Relaxed structures from a DFT study of an ordered monolayer of the phosphonic acid C11H25O3P (R-PO(OH)2 → RPO3H* + H*, R = undecyl, H* on a surface anion) on bare anatase TiO2(101)

They can include metastable forms, forms that only their symmetry keeps from distorting, and reference structures, such as a clean host or a free molecule. Many lattices were held, and may come from another functional. Learned potentials proposed many of the starting structures, and made any amorphous part.

A slab (11 C, 25 H, 35 O, 1 P and 16 Ti atoms), relaxed in rev-vdW-DF2 with the first 12 atoms held:
88
Lattice="1.8875 5.1237 0 -7.5501 0 0 0 0 48" pbc="T T F"
O -3.777 1.525 1
O -0.002 1.525 1
O -5.664 3.627 1.66
O -1.889 3.627 1.66
Ti -3.776 3.12 1.878
Ti -0.001 3.12 1.878
Ti -3.777 0.345 2.408
Ti -0.002 0.345 2.408
O -3.777 5.083 2.402
O -0.002 5.083 2.402
O -3.776 2.171 3.378
O -0.001 2.171 3.378
O -5.663 5.037 4.48
O -1.892 5.034 4.481
Ti -3.776 1.651 5.331
Ti -0.007 1.659 5.314
O -5.666 2.077 5.389
O -1.89 2.069 5.4
O -3.776 3.564 5.997
O -0.005 3.571 5.975
Ti -5.664 3.928 6.072
Ti -1.889 3.943 6.078
O -3.789 0.632 6.889
O 0.006 0.641 6.886
O -5.69 3.557 8.036
O -1.865 3.562 8.052
Ti -3.77 0.232 8.849
Ti -0.017 0.257 8.791
O -5.67 0.629 8.943
O -1.889 0.652 8.924
O -3.777 2.132 9.488
O -0.005 2.099 9.608
Ti -5.656 2.478 9.653
Ti -1.892 2.518 9.675
O -5.695 4.319 10.386
O -1.877 4.335 10.438
O -2.031 2.144 11.613
O -5.529 2.173 11.616
Ti -5.696 4.078 12.268
Ti -1.906 3.948 12.449
O -3.777 4.413 12.477
O -0.024 4.357 12.476
O -0.012 0.827 12.798
Ti -5.683 1.118 13.2
Ti -1.931 1.149 13.238
O -3.79 0.678 13.339
O -5.673 2.982 13.943
O -1.86 2.882 13.981
H -6.236 3.181 14.727
O -1.303 0.47 15.061
O -6.25 0.638 15.1
H -0.872 2.902 15.22
P -0.039 0.982 15.779
O -0.142 2.58 15.872
H -5.5 4.358 17.32
C -0.036 0.314 17.448
H -2.202 0.259 17.581
H -1.465 2.682 17.861
H -6.718 0.741 17.982
C -1.349 0.548 18.221
C -1.519 1.986 18.715
H -3.682 1.985 18.817
H -2.892 4.355 19.041
H 0.522 4.982 19.085
H -0.663 2.246 19.37
C -2.823 2.239 19.47
C -2.938 3.694 19.929
H -5.095 3.765 20.121
H -6.093 1.008 20.301
H -2.895 1.562 20.345
H -2.05 3.952 20.538
C -4.202 4.008 20.73
C -6.161 0.343 21.185
H -0.766 0.449 21.363
H 0.166 2.803 21.529
H -4.253 3.345 21.616
H -5.27 0.576 21.801
C 0.126 0.685 21.976
C 0.063 2.148 22.417
H -2.092 2.277 22.516
H -1.178 4.646 22.705
H -7.488 0.029 22.866
H -6.614 2.377 23.059
C -1.224 2.511 23.16
C -1.276 3.98 23.579
H -1.325 1.865 24.052
H -2.223 4.227 24.085
H -0.452 4.226 24.27
